Relaxed crystal structures

Rb2Zn3GeSb4 (C222), relaxed in r2SCAN+rVV10:
{"group": "C222", "cell": {"a": 6.097, "b": 15.703, "c": 6.107}, "sites": [["Rb", "4k", 0.25, 0.25, 0.2535], ["Zn", "2a", 0, 0, 0], ["Zn", "2b", 0, 0.5, 0], ["Zn", "2c", 0.5, 0, 0.5], ["Ge", "2d", 0, 0, 0.5], ["Sb", "8l", 0.2498, 0.3935, 0.7508]]}

Zr5ZnSb3 (P63/mcm), relaxed in r2SCAN+rVV10:
{"group": "P6_3/mcm", "cell": {"a": 8.608, "c": 5.828}, "sites": [["Zr", "4d", "1/3", "2/3", 0], ["Zr", "6g", 0.2677, 0, 0.25], ["Sb", "6g", 0.6148, 0, 0.25], ["Zn", "2b", 0, 0, 0]]}

U3ZrSb5 (P63/mcm), relaxed in r2SCAN+rVV10:
{"group": "P6_3/mcm", "cell": {"a": 9.334, "c": 6.208}, "sites": [["Sb", "4d", "1/3", "2/3", 0], ["Sb", "6g", 0.2691, 0, 0.25], ["U", "6g", 0.6133, 0, 0.25], ["Zr", "2b", 0, 0, 0]]}

Zr5SnSb3 (Cmcm), relaxed in r2SCAN+rVV10:
{"group": "Cmcm", "cell": {"a": 15.25, "b": 8.751, "c": 5.947}, "sites": [["Zr", "8e", 0.3338, 0, 0], ["Zr", "4c", 0, 0.278, 0.25], ["Zr", "8g", 0.1407, 0.8605, 0.25], ["Sn", "4c", 0, 0.6107, 0.25], ["Sb", "8g", 0.3054, 0.6952, 0.25], ["Sb", "4a", 0, 0, 0]]}

Hf2Zr3SnSb3 (Cmcm), relaxed in r2SCAN+rVV10:
{"group": "Cmcm", "cell": {"a": 15.219, "b": 8.735, "c": 5.893}, "sites": [["Hf", "8e", 0.334, 0, 0], ["Zr", "4c", 0, 0.2794, 0.25], ["Zr", "8g", 0.1414, 0.8598, 0.25], ["Sn", "4c", 0, 0.6113, 0.25], ["Sb", "8g", 0.3056, 0.6948, 0.25], ["Sb", "4a", 0, 0, 0]]}

Hf2Zr3PbSb3 (Cmcm), relaxed in r2SCAN+rVV10:
{"group": "Cmcm", "cell": {"a": 15.26, "b": 8.781, "c": 5.911}, "sites": [["Hf", "8e", 0.3317, 0, 0], ["Zr", "4c", 0, 0.2774, 0.25], ["Zr", "8g", 0.143, 0.8632, 0.25], ["Pb", "4c", 0, 0.6143, 0.25], ["Sb", "8g", 0.306, 0.6959, 0.25], ["Sb", "4a", 0, 0, 0]]}

HfZr4Sb4 (Cmcm), relaxed in r2SCAN+rVV10:
{"group": "Cmcm", "cell": {"a": 15.23, "b": 8.753, "c": 5.909}, "sites": [["Zr", "8e", 0.3341, 0, 0], ["Hf", "4c", 0, 0.2813, 0.25], ["Zr", "8g", 0.141, 0.8591, 0.25], ["Sb", "4c", 0, 0.6103, 0.25], ["Sb", "8g", 0.3059, 0.6942, 0.25], ["Sb", "4a", 0, 0, 0]]}

HfZr4Sb4 (P-6c2), relaxed in r2SCAN+rVV10:
{"group": "P-6c2", "cell": {"a": 8.794, "c": 5.884}, "sites": [["Hf", "2a", 0, 0, 0], ["Zr", "2c", "1/3", "2/3", 0], ["Zr", "6k", 0.3837, 0.0521, 0.25], ["Sb", "2e", "2/3", "1/3", 0], ["Sb", "6k", 0.0549, 0.7224, 0.25]]}

Hf2Zr3Sn2Sb2 (Cmcm), relaxed in r2SCAN+rVV10:
{"group": "Cmcm", "cell": {"a": 15.128, "b": 8.754, "c": 5.922}, "sites": [["Hf", "8e", 0.3334, 0, 0], ["Zr", "4c", 0, 0.2815, 0.25], ["Zr", "8g", 0.1397, 0.86, 0.25], ["Sb", "4c", 0, 0.6109, 0.25], ["Sn", "8g", 0.3052, 0.6944, 0.25], ["Sb", "4a", 0, 0, 0]]}

Hf5Sn2Sb2 (Cmcm), relaxed in r2SCAN+rVV10:
{"group": "Cmcm", "cell": {"a": 15.007, "b": 8.688, "c": 5.894}, "sites": [["Hf", "8e", 0.333, 0, 0], ["Hf", "4c", 0, 0.2838, 0.25], ["Hf", "8g", 0.141, 0.8589, 0.25], ["Sb", "4c", 0, 0.6124, 0.25], ["Sn", "8g", 0.3061, 0.6937, 0.25], ["Sb", "4a", 0, 0, 0]]}

Hf4ZrSn2Sb2 (Cmcm), relaxed in r2SCAN+rVV10:
{"group": "Cmcm", "cell": {"a": 15.033, "b": 8.719, "c": 5.903}, "sites": [["Hf", "8e", 0.3327, 0, 0], ["Zr", "4c", 0, 0.2832, 0.25], ["Hf", "8g", 0.1409, 0.8605, 0.25], ["Sb", "4c", 0, 0.6132, 0.25], ["Sn", "8g", 0.3053, 0.6943, 0.25], ["Sb", "4a", 0, 0, 0]]}
